Relaxed structures: amorphous Si32Te53S15

A learned potential made each cell by melting and quenching, and DFT then relaxed it at 0 K.

A cell of the glass, with its volume free (15 S, 32 Si and 53 Te atoms), relaxed in r2SCAN+rVV10:
100
Lattice="15.2836 0 0 0 15.2836 0 0 0 15.2836" pbc="T T T"
S 12.912 8.012 0.024
Te 8.996 8.052 0
Si 1.861 6.44 0.076
Te 10.979 11.519 0.383
Te 6.89 14.686 0.373
Si 4.439 8.646 0.555
Te 2.663 15.214 0.581
Si 4.352 1.738 1.133
Te 15.115 5.479 1.242
Te 4.108 6.251 1.288
Si 1.128 1.755 1.4
Si 12.783 1.91 1.705
Te 10.885 0.288 2.04
S 5.079 10.123 1.954
Te 2.839 3.306 2.424
Te 12.012 4.229 2.395
Te 6.357 1.121 2.492
Te 8.856 8.866 2.696
Te 14.027 11.649 2.861
Te 14.708 0.912 3.005
Te 6.914 7.008 3.348
S 10.3 11.856 3.611
S 8.825 3.629 3.802
Si 5.444 9.007 3.788
Te 11.876 8.378 4.016
Si 12.112 10.924 4.278
Si 10.85 3.255 4.398
Te 2.335 11.79 4.502
Te 14.546 7.689 4.635
Te 11.477 0.894 4.822
S 3.714 8.207 4.759
S 7.242 12.386 4.795
Si 15.209 11.576 5.094
Te 5.336 3.429 5.188
Si 6.537 10.437 5.395
Si 9.17 11.706 5.412
Si 7.795 3.509 5.681
Te 2.157 1.21 5.882
Te 4.48 14.651 5.942
Te 0.188 3.569 5.958
Si 3.118 9.89 5.967
Te 8.682 9.326 6.118
Te 11.51 4.809 6.321
Si 14.82 9.531 6.271
Si 12.387 11.809 6.513
Te 14.295 13.457 6.512
Te 8.157 1.252 6.78
Si 5.628 1.389 6.753
Te 8.581 5.532 7.044
Te 5.003 10.808 7.321
Te 10.286 12.978 7.271
Te 1.534 9.082 7.705
Te 12.951 9.82 7.951
Si 14.838 2.958 8.21
Te 6.272 6.936 8.257
Si 2.522 1.144 8.378
Te 12.872 1.253 8.399
Si 11.831 3.51 8.535
S 2.181 14.348 8.917
Te 4.807 1.967 9.061
Te 10.379 7.387 9.356
S 1.225 2.465 9.484
Te 13.716 4.849 9.516
Te 9.683 3.411 9.933
Si 7.88 7.783 9.976
S 5.523 13.131 10.013
Te 8.062 10.324 10.363
Te 4.11 9.55 10.605
Si 1.93 14.379 11.028
Si 5.861 11.318 11.141
Si 10.071 5.64 11.176
Te 15.085 0.267 11.695
Te 1.394 12.036 11.848
S 6.965 0.294 11.913
Te 3.567 6.115 11.884
Si 5.321 14.207 11.856
S 3.531 0.088 12.068
Te 10.728 1.456 12.064
Te 7.821 6.315 12.076
Te 15.157 7.584 12.113
S 12.777 12.524 12.124
Te 11.349 9.181 12.299
Si 14.693 13.308 12.707
Si 3.894 8.432 12.815
Te 11.859 5.117 12.92
Te 0.899 3.411 12.957
Si 1.433 5.827 13.154
Si 12.869 7.42 13.239
Te 5.604 12.28 13.466
Te 8.96 2.764 13.757
Si 6.967 1.195 13.854
S 5.618 8.824 14.031
Si 12.359 13.011 14.16
Te 5.199 2.926 14.322
Te 10.671 14.851 14.312
Te 2.101 9.02 14.735
Si 11.183 9.193 14.791
S 14.374 13.336 14.831
S 13.308 2.27 14.928
Si 15.213 3.199 15.268

A cell of the glass, with its volume free (15 S, 32 Si and 53 Te atoms), relaxed in r2SCAN+rVV10:
100
Lattice="15.5719 0 0 0 15.5719 0 0 0 15.5719" pbc="T T T"
Te 10.673 3.767 0.776
Si 2.548 4.983 0.84
Te 1.511 12.466 0.893
Te 12.828 12.128 1.129
Te 2.994 2.521 1.24
Te 13.19 5.011 1.374
S 4.192 6.262 1.415
Si 5.878 4.898 1.512
Si 6.967 13.165 1.518
Te 1.547 9.825 1.715
S 7.353 11.045 1.72
Te 12.474 0.705 1.785
Te 9.121 14.439 1.752
Te 15.06 15.378 2.006
Te 0.634 6.153 2.095
Si 14.961 12.896 2.147
S 10.692 9.239 2.154
Te 7.931 6.023 2.445
Si 4.88 3.192 2.795
Si 12.309 10.438 2.887
S 6.212 1.513 2.977
S 13.807 9.017 3.487
Si 5.918 13.589 3.557
Si 0.039 10.141 3.746
S 0.132 2.698 3.783
Si 7.799 11.026 3.827
Te 4.093 11.89 3.939
Te 2.574 15.484 3.913
Si 9.834 9.89 4.017
Si 5.151 0.113 4.189
Si 15.47 4.802 4.187
S 5.592 8.279 4.242
S 15.233 12.2 4.169
Te 13.043 5.227 4.294
S 11.322 11.322 4.582
Si 1.879 2.282 4.91
Si 5.835 10.314 4.892
Te 8.05 13.313 4.898
Te 3.88 3.868 5.02
Te 7.145 4.968 5.207
Te 9.606 7.811 5.413
Te 1.431 9.108 5.545
Si 7.039 7.42 5.585
Te 1.128 5.287 6.37
Si 2.751 15.4 6.529
Te 5.242 0.289 6.693
S 1.476 1.513 6.887
Te 13.119 9.995 7.281
Si 15.309 8.788 7.416
Te 5.518 10.583 7.351
Te 2.008 13.276 7.632
Te 14.568 6.364 7.7
Si 6.685 8.379 7.702
Te 9.016 8.713 8.623
Te 7.695 2.05 8.776
Te 10.153 3.291 9.012
Te 5.163 6.937 9.078
Te 7.303 13.395 9.4
Te 0.641 9.75 9.59
S 3.635 0.558 9.782
Si 13.718 10.211 9.753
Si 2.526 14.285 9.904
Te 12.971 12.566 10.194
Si 8.037 0.058 10.329
Te 12.4 8.328 10.789
S 0.8 15.063 10.924
Te 10.461 15.276 10.897
Te 13.356 2.617 10.968
Te 7.808 9.612 10.986
Si 10.897 2.172 11.111
S 1.278 3.033 11.095
Si 6.486 7.488 11.153
Si 2.169 1.101 11.251
Te 3.657 12.581 11.391
Si 6.034 13.448 11.572
Te 8.069 5.607 11.679
Te 6.497 0.232 12.328
Si 12.905 12.309 12.726
S 9.928 2.914 12.871
Te 15.109 11.05 12.966
S 2.987 1.29 13.22
Si 1.582 2.926 13.234
Te 5.063 7.647 13.201
Si 12.146 8.854 13.259
Si 13.42 3.351 13.393
Te 6.742 11.791 13.375
Te 10.886 11.043 13.573
Te 13.635 14.584 13.655
Te 13.827 5.764 13.805
Te 2.329 5.224 13.895
Si 6.992 6.135 13.885
Si 11.47 2.474 14.321
Te 11.047 6.803 14.295
Te 15.239 2.107 14.63
Te 14.284 9.045 14.615
Te 9.575 14.661 14.562
Si 11.799 0.211 14.909
Te 6.434 3.877 14.857
Te 5.34 13.376 15.192
Te 8.301 7.63 15.432

A cell of the glass, with its volume free (15 S, 32 Si and 53 Te atoms), relaxed in r2SCAN+rVV10:
100
Lattice="15.0944 0 0 0 15.0944 0 0 0 15.0944" pbc="T T T"
Si 0.486 13.963 0.245
Si 1.418 10.37 0.32
Te 5.294 4.28 0.527
Te 11.658 12.649 0.68
Te 1.264 2.903 0.772
Te 7.586 0.937 1.11
Te 4.088 0.113 1.203
Si 3.305 7.566 1.323
S 14.593 10.539 1.289
Si 1.588 0.517 1.527
Te 12.458 1.608 1.469
Si 14.064 12.634 1.495
Te 9.597 4.767 1.565
Si 7.371 3.424 1.674
Te 5.705 6.796 1.701
Te 3.432 10.041 1.805
Te 9.947 9.617 2.056
Te 1.403 6.263 2.326
Te 12.261 6.346 2.801
Te 9.41 0.516 3.128
Te 7.61 10.457 3.274
Si 0.808 0.062 3.737
Si 4.234 0.517 3.694
Te 3.564 2.956 3.8
Si 14.854 7.701 3.815
Si 10.815 8.06 3.854
Te 14.006 13.482 3.867
Si 9.382 4.844 4.056
Te 6.988 3.716 4.275
S 6.024 14.937 4.634
Si 7.635 1.251 4.742
Te 2.708 13.885 4.701
Te 1.199 9.77 4.758
Te 8.715 7.1 4.947
Te 12.306 9.803 5.038
Te 0.002 1.993 5.187
Te 11.095 3.637 5.474
Te 3.945 6.318 5.507
Te 4.608 10.417 5.518
Te 8.572 11.011 5.837
Si 2.222 2.916 5.952
Te 14.896 6.307 6.286
Si 2.086 5.178 6.726
Te 12.327 0.323 6.943
Si 3.995 8.423 6.908
Si 0.616 8.743 6.918
Te 8.145 1.02 7.171
Si 6.505 10.495 7.211
Si 9.485 3.17 7.388
Si 12.337 9.412 7.52
Te 3.666 1.675 7.596
Te 7.887 5.117 7.762
Te 11.341 7.125 7.832
Te 14.048 13.435 7.766
Te 2.822 12.723 8.02
S 2.311 8.685 8.203
S 14.339 9.681 8.275
Te 5.96 8.298 8.429
S 11.22 11.045 8.377
Te 6.509 12.443 8.741
S 2.638 5.278 8.808
Si 1.015 14.183 9.019
Si 11.246 0.86 9.133
S 0.194 2.736 9.171
S 10.66 2.927 9.155
Si 1.821 1.323 9.313
S 8.718 8.794 9.92
Te 6.768 3.875 9.981
Si 0.994 4.571 9.961
Te 9.516 14.294 9.977
Si 10.543 7.716 10.128
Te 14.157 6.167 10.284
Si 11.222 10.813 10.533
Si 3.037 12.649 10.518
S 12.685 0.762 10.717
S 1.023 13.258 10.987
S 12.072 8.906 11.08
Te 4.688 14.508 11.137
Si 9.104 10.307 11.409
Te 1.298 9.272 11.504
Te 3.819 10.448 11.54
Te 10.237 5.706 11.642
Si 11.367 14.415 11.639
Te 2.817 1.399 11.677
Te 7.191 11.886 11.754
Te 7.526 5.74 11.861
Te 12.685 12.282 11.939
Te 1.909 4.57 12.321
Si 14.776 5.725 12.702
S 10.518 0.206 13.43
Te 14.333 0.151 13.497
Te 12.962 4.194 13.652
Te 9.43 9.311 13.686
Si 1.351 8.522 13.874
S 14.614 7.381 14.064
Te 2.077 12.462 14.156
S 3.122 7.373 14.267
Te 8.018 11.5 14.636
Si 12.07 14.913 14.829
Si 14.15 2.403 14.886

A cell of the glass, with its volume free (15 S, 32 Si and 53 Te atoms), relaxed in r2SCAN+rVV10:
100
Lattice="15.0589 0 0 0 15.0589 0 0 0 15.0589" pbc="T T T"
Si 14.064 2.403 0.23
Si 3.657 5.983 0.376
Te 13.5 8.153 0.669
Te 5.315 4.142 0.831
Te 12.236 11.799 0.777
S 4.258 11.944 0.829
Si 2.945 13.643 0.858
Te 4.161 8.325 1.125
Si 9.557 8.647 1.088
Te 1.369 5.424 1.353
Te 14.424 0.427 1.783
Te 12.779 3.915 1.772
Te 10.523 0.326 1.911
Te 8.006 10.325 2.148
Si 13.597 10.159 2.22
S 10.297 7.128 2.419
Te 6.628 0.892 2.493
Te 1.029 10.339 2.563
Si 12.462 1.616 2.821
Te 9.094 4.043 2.992
Si 4.925 4.522 3.289
Te 2.673 14.176 3.312
Si 8.874 1.544 3.358
Si 2.58 4.987 3.571
Si 4.287 8.003 3.65
Si 1.03 12.402 3.993
Te 6.294 6.527 4.065
S 13.996 12.946 4.141
Si 12.334 9.879 4.213
Te 4.461 10.471 4.151
Te 1.175 3.068 4.303
Si 10.958 7.955 4.272
S 10.951 11.53 4.343
Si 9.085 10.492 4.438
Te 5.48 2.391 4.546
Te 2.275 7.094 4.908
S 12.705 1.602 4.963
Si 10.15 4.422 5.247
S 9.178 1 5.421
Te 12.123 6.011 5.377
S 9.279 8.613 5.445
Si 10.852 2.267 5.834
Te 7.764 12.081 5.824
S 1.429 12.228 6.109
Si 14.339 12.16 6.131
Te 13.679 9.709 6.335
Si 5.699 10.692 6.334
Si 2.104 3.039 6.628
Te 8.34 4.978 6.909
Te 4.221 4.388 7.025
Te 2.887 0.697 7.245
Te 5.941 8.427 7.401
Te 13.26 13.755 7.756
S 0.505 3.729 7.856
Te 4.48 12.163 7.984
Te 11.378 2.244 8.286
Si 4.32 2.318 8.536
Te 6.659 1.402 8.707
Si 9.556 3.899 8.834
Te 1.238 9.829 9.316
S 2.296 6.349 9.525
Te 6.776 12.047 9.528
Si 6.69 9.508 9.566
Si 1.344 4.412 9.711
Te 0.099 13.404 9.689
Te 13.59 6.965 10.022
S 12.363 10.671 9.953
S 10.561 5.333 10.073
Te 9.034 8.756 10.114
Si 7.843 3.084 10.198
Si 14.43 11.066 10.41
Si 0.85 7.619 10.505
Te 6.624 5.294 10.567
Te 9.62 13.531 10.649
Te 3.184 2.905 10.735
Si 8.91 6.377 10.992
Te 14.308 4.434 11.111
Te 4.91 8.925 11.228
S 5.973 14.796 11.709
Te 0.154 1.499 12.111
Si 12.22 10.942 12.083
Si 8.069 14.845 12.21
Te 8.693 2.231 12.437
S 14.31 10.748 12.541
Te 2.452 12.108 12.5
Te 11.584 13.335 12.627
S 10.978 9.442 12.942
Te 3.477 5.984 12.959
Te 1.371 7.801 12.997
Te 6.26 10.217 13.235
Te 12.69 1.876 13.266
Te 9.778 5.891 13.319
Si 5.656 14.103 13.71
Si 4.617 12.05 13.774
Te 1.176 3.182 14.296
Te 8.053 13.831 14.52
Te 0.866 13.099 14.597
Te 4.034 0.594 14.844
Te 7.92 7.275 14.788
Si 11.488 9.521 15.023

A cell of the glass, with its volume free (15 S, 32 Si and 53 Te atoms), relaxed in r2SCAN+rVV10:
100
Lattice="15.0797 0 0 0 15.0797 0 0 0 15.0797" pbc="T T T"
Si 3.019 12.272 0.032
Te 9.368 8.111 0.371
S 3.969 3.101 0.461
Si 2.153 4.187 0.646
Te 0.776 13.055 0.582
Si 11.502 2.408 1.099
S 7.722 13.653 1.467
Si 11.228 14.004 1.5
Te 4.035 10.568 1.6
Te 12.078 4.789 1.74
Te 7.304 6.372 1.748
Te 13.07 0.59 1.915
Te 9.167 2.256 2.011
Te 11.78 11.642 2.077
Si 9.226 14.859 2.397
S 1.219 4.661 2.512
Te 1.092 8.281 2.724
Te 6.248 3.847 3.204
Si 2.19 10.461 3.301
Te 0.483 12.285 3.622
Te 1.575 1.169 3.695
Te 4.845 13.822 3.708
Si 2.061 3.585 4.181
Te 13.834 8.704 4.195
S 8.09 11.349 4.459
S 8.764 14.852 4.481
Te 11.869 12.551 4.681
Si 4.327 3.928 4.752
Te 10.028 6.102 4.873
Si 3.419 0.231 5.142
Si 9.428 12.925 5.068
Te 12.394 2.571 5.327
Te 3.538 10.133 5.432
Si 4.201 12.508 5.74
Te 4.453 6.206 5.789
Te 14.853 10.607 5.885
Te 0.638 4.56 6.068
Si 10.612 4.097 6.308
Si 7.522 10.736 6.442
Te 4.559 2.047 6.471
S 6.89 8.681 6.48
Te 11.23 9.464 6.528
S 2.768 13.88 6.619
Te 8.439 2.888 6.738
Si 10.031 7.339 7.093
Si 2.476 5.825 7.266
Te 12.641 0.845 7.428
Te 5.9 12.279 7.581
Te 9.796 13.319 7.558
Si 9.45 10.853 7.707
S 1.541 7.665 7.86
Si 8.053 8.019 8.183
Te 11.514 5.483 8.297
Te 14.959 1.616 8.962
Te 3.033 4.253 9.144
Si 8.743 2.453 9.17
Te 1.397 10.839 9.327
Te 7.152 6.084 9.454
Si 2.417 8.511 9.634
S 4.56 8.835 9.582
Te 8.699 9.826 9.845
Te 13.023 12.799 9.819
Te 13.065 8.61 9.907
Te 6.442 2.662 10.127
Te 10.683 3.575 10.242
Te 9.604 0.444 10.493
Si 14.308 10.699 10.637
Si 14.628 14.604 10.608
Si 5.335 7.231 10.817
Te 5.517 14.075 10.779
Te 14.309 3.784 10.85
Te 1.846 13.727 10.991
Si 3.564 5.756 11.067
Si 7.225 0.686 11.441
Te 2.455 1.305 11.601
S 10.264 7.143 11.836
Te 1.798 7.423 11.804
Si 12.231 7.906 12.192
S 4.047 4.148 12.391
S 13.94 0.374 12.451
Si 0.207 2.072 12.483
Te 3.751 11.137 12.882
Te 14.703 10.718 13.118
Si 5.415 12.993 13.052
Te 13.731 6.068 13.202
Te 5.957 8.091 13.153
S 8.165 4.915 13.436
S 7.458 12.322 13.389
Te 11.439 2.602 13.663
Te 12.09 9.945 13.677
Si 9.789 6.315 13.789
Te 7.329 1.191 13.881
Te 10.719 13.959 14.086
Si 11.682 5.017 14.332
Si 4.46 4.857 14.381
Si 6.569 5.96 14.443
Si 8.23 13.965 14.502
Te 0.096 2.989 14.842
Te 4.394 14.383 14.858
S 2.822 6.098 14.979

A cell of the glass, with its volume free (15 S, 32 Si and 53 Te atoms), relaxed in r2SCAN+rVV10:
100
Lattice="14.9132 0 0 0 14.9132 0 0 0 14.9132" pbc="T T T"
Te 8.968 1.182 0.15
Si 6.717 10.585 0.232
Si 6.455 1.015 0.326
Te 12.624 6.685 0.38
Si 4.397 13.215 0.379
S 9.666 8.635 0.511
Si 0.168 6.152 0.625
Si 13.503 13.097 0.555
Te 0.826 11.922 0.7
Te 5.131 3.052 0.907
Te 1.554 1.098 1.049
Te 4.451 10.913 1.33
S 0.385 4.282 1.678
Si 8.323 9.794 1.713
S 5.671 14.421 1.651
Te 1.292 8.022 1.912
Te 11.873 2.946 1.951
Si 8.554 4.883 2.143
Si 9.375 2.644 2.154
Si 11.899 5.42 2.46
Te 9.72 11.686 2.589
Te 12.779 14.198 2.699
Te 3.443 6.638 2.935
S 10 6.134 3.11
S 7.336 8.63 3.212
Te 1.988 14.614 3.51
Te 12.975 9.882 3.652
Si 0.246 4.59 3.799
Te 6.749 5.124 3.936
Te 8.352 1.297 4.031
Te 7.453 12.273 4.095
Si 13.021 12.317 4.364
S 14.674 2.63 4.516
Te 13.226 6.026 4.521
Si 2.243 5.338 4.754
Te 3.62 3.229 4.933
Si 1.622 1.694 5.005
Si 7.536 9.916 4.954
Si 7.929 3.402 5.342
Te 0.253 12.28 5.687
Te 4.632 14.062 5.813
Si 14.241 9.929 5.879
Te 11.133 13.054 5.882
Te 1.637 8.944 6.049
Te 9.661 9.124 6.047
S 9.803 4.051 6.182
Te 5.322 9.808 6.182
Si 1.83 6.523 6.772
S 6.904 2.921 7.164
Te 1.051 0.877 7.315
Si 10.788 11.029 7.348
S 5.61 6.196 7.385
Te 6.875 13.175 7.494
Te 12.859 2.984 7.801
Si 3.124 14.438 7.783
Si 8.929 3.105 7.883
S 0.084 5.879 7.879
Te 12.847 9.666 7.99
Si 5.726 8.223 8.091
Te 9.627 0.634 8.289
Si 3.667 6.416 8.255
Te 2.362 12.249 8.853
S 10.218 6.177 9.297
S 3.921 8.288 9.257
Te 9.753 12.057 9.388
Te 4.349 0.953 9.469
Si 11.719 1.604 9.474
Te 7.633 9.053 9.5
Si 6.254 14.291 9.629
Te 3.162 4.446 9.697
Si 0.753 5.151 9.806
Si 9.39 4.283 9.887
Te 13.166 14.508 9.854
Te 14.541 2.966 10.402
Si 8.688 7.03 10.542
Te 8.161 0.688 10.715
Te 7.234 5.029 10.978
Te 5.598 12.228 11.198
Si 3.011 12.538 11.268
Te 10.807 2.902 11.481
Te 0.166 6.926 11.512
Te 14.621 11.108 11.534
Te 11.715 13.252 11.818
Te 2.328 10.352 12.241
S 9.777 7.753 12.256
Te 2.181 14.64 12.381
S 6.102 0.44 13.157
Te 4.391 3.434 13.16
Te 0.341 3.139 13.268
Si 1.048 5.524 13.439
Te 13.406 9.546 13.418
Si 5.905 13.248 13.516
Te 3.56 5.975 13.605
Te 6.215 8.683 13.589
Te 13.134 14.882 13.766
Si 8.477 7.625 13.962
S 7.671 12.306 14.24
Te 8.124 5.184 14.579
Si 2.188 13.881 14.807
Te 11.809 11.305 14.899
